Relaxed surfaces of Al2SiMgP4 (I-4)

Miller indices refer to the conventional cell with roughly a = 5.5 Å, c = 10.8 Å. A slab's termination, or an adsorbate's site, needn't be the most stable one. Unless it was free, the lattice is the bulk crystal's, which may come from another functional.

A (102) slab (12 Al, 6 Mg, 24 P and 6 Si atoms), relaxed in r2SCAN+rVV10 with the first 16 atoms held:
48
Lattice="5.4638 0 0 0 15.5297 0 0 0 24.2104" pbc="T T F"
P 4.21 5.808 11.044
P 3.986 13.574 11.042
Mg 0 0.038 11.095
P 4.099 2.11 11.068
Si 0 3.92 11.095
Al 0 7.803 11.095
Al 0 11.685 11.095
P 4.097 9.718 11.227
Al 2.732 1.998 13.036
P 1.254 3.887 12.983
Mg 2.732 5.88 13.036
P 1.367 7.953 13.01
Si 2.732 9.763 13.036
P 1.478 11.65 12.985
Al 2.732 13.645 13.036
P 1.365 0.031 13.168
P 4.262 9.662 6.916
P 3.951 1.865 6.995
P 3.871 6.103 7.049
P 3.877 13.553 7.207
Mg 5.155 3.962 7.434
Al 5.081 0.015 7.672
Si 5.064 7.793 7.693
Al 5.161 11.669 7.655
Al 2.829 1.973 9.035
Mg 2.808 9.713 9.024
Al 2.744 5.81 9.131
P 1.296 7.739 9.125
Si 2.723 13.62 9.143
P 1.496 15.508 9.085
P 1.412 11.777 9.169
P 1.381 3.867 9.258
P 4.042 9.745 14.882
P 4.14 13.774 14.938
Si 0.029 0.077 15.033
P 4.197 1.948 14.959
Al 0.03 3.91 15.025
Al 5.462 7.863 14.975
P 4.152 5.882 15.12
Mg 0.11 11.73 15.161
Si 2.352 5.951 16.358
Al 2.416 9.805 16.519
Al 2.36 13.652 16.503
Mg 2.432 1.941 16.689
P 1.318 4.17 16.995
P 1.299 7.792 16.989
P 0.997 15.472 17.032
P 1.46 11.694 17.309

A (100) slab (8 Al, 4 Mg, 16 P and 4 Si atoms), relaxed in r2SCAN+rVV10:
32
Lattice="5.4638 0 0 0 11.0344 0 0 0 25.2495" pbc="T T F"
P 4.84 1.933 7.281
P 0.884 3.555 7.472
Al 0.235 0.002 8.521
Al 2.931 2.633 8.514
Mg 2.053 8.99 8.473
Si 0.242 4.965 9.04
P 1.301 6.803 9.757
P 3.847 4.288 9.891
P 4.086 9.753 9.884
P 1.666 1.27 9.956
Mg 0.025 2.726 11.144
Al 5.413 8.259 11.163
Si 2.824 10.977 11.298
Al 2.628 5.609 11.384
P 1.398 9.676 12.488
P 4.024 1.344 12.626
P 4.172 6.861 12.624
P 1.334 4.159 12.761
Al 0.104 0.092 13.865
Si 5.372 5.46 13.952
Al 2.783 2.742 14.087
Mg 2.707 8.243 14.106
P 1.066 6.787 15.293
P 4.11 4.236 15.365
P 4.349 9.805 15.359
P 1.431 1.286 15.492
Si 2.49 10.483 16.209
Al 2.497 5.519 16.728
Al 5.265 8.15 16.735
Mg 0.679 3.473 16.776
P 1.848 9.072 17.778
P 3.356 7.45 17.969

A (110) slab (12 Al, 6 Mg, 24 P and 6 Si atoms), relaxed in r2SCAN+rVV10:
48
Lattice="7.727 0 0 0 11.0344 0 0 0 26.0671" pbc="T T F"
P 1.844 1.291 6.893
P 5.895 1.408 7.159
Si 0.055 0.401 7.72
Al 3.827 0.429 7.802
P 3.949 4.292 8.892
Mg 1.933 2.89 9.028
Al 5.758 2.906 9.146
P 7.63 4.285 9.14
P 7.675 9.667 9.096
Mg 5.768 8.07 9.276
P 3.837 9.653 9.307
Al 1.86 8.498 9.598
P 5.717 1.277 10.97
Al 3.887 5.297 10.957
Si 7.696 5.352 11.037
P 1.861 6.676 10.968
P 2.013 1.235 11.062
Si 3.901 10.991 11.21
Al 7.688 10.998 11.187
P 5.857 6.675 11.257
Al 1.934 2.656 12.974
Mg 5.788 2.653 13.042
P 0.082 4.117 12.951
Mg 1.939 8.17 13.025
P 3.949 9.645 13.007
P 3.778 4.128 13.06
Al 5.793 8.173 13.093
P 7.645 9.634 13.116
P 1.87 1.158 14.81
Al 0.039 5.481 14.881
Si 3.826 5.474 14.857
P 5.714 6.753 15.005
Si 0.031 10.87 15.03
P 5.866 1.159 15.099
P 2.01 6.795 15.097
Al 3.84 10.814 15.11
Al 5.867 2.98 16.469
Mg 1.959 2.552 16.791
P 3.89 4.136 16.76
Al 1.969 8.423 16.921
P 0.097 9.802 16.927
P 0.052 4.15 16.971
Mg 5.794 8.407 17.039
P 3.778 9.809 17.175
Al 3.9 5.946 18.265
Si 7.672 5.918 18.347
P 1.832 6.926 18.908
P 5.883 6.808 19.174
